Relaxed structures from a DFT study of gaseous CClI3; name: chlorotriiodomethane

They can include metastable forms and fragments. An ion may have rearranged or come apart. Learned potentials proposed many of the starting structures.

The neutral form of CClI3 (1 C, 1 Cl and 3 I atoms, singlet), relaxed in ωB97X-D3(BJ):
5
pbc="F F F"
C 0.055 -0.042 -0.031
Cl 1.33 -1.015 -0.748
I 0.708 1.97 0.148
I -0.422 -0.799 1.895
I -1.671 -0.115 -1.264

The cation of CClI3 (1 C, 1 Cl and 3 I atoms, charge +1, doublet), relaxed in ωB97X-D3(BJ):
5
pbc="F F F"
C 0.192 -0.005 -0.078
Cl 1.309 -1.108 -0.772
I 0.911 1.956 0.074
I -0.662 -0.726 1.749
I -1.75 -0.117 -0.973

The anion of CClI3 (1 C, 1 Cl and 3 I atoms, charge -1, doublet), relaxed in ωB97X-D3(BJ):
5
pbc="F F F"
C 0.16 -0.032 0.047
Cl 1.442 -0.998 -0.673
I 0.758 2.009 0.167
I -0.321 -0.774 1.986
I -2.039 -0.205 -1.527
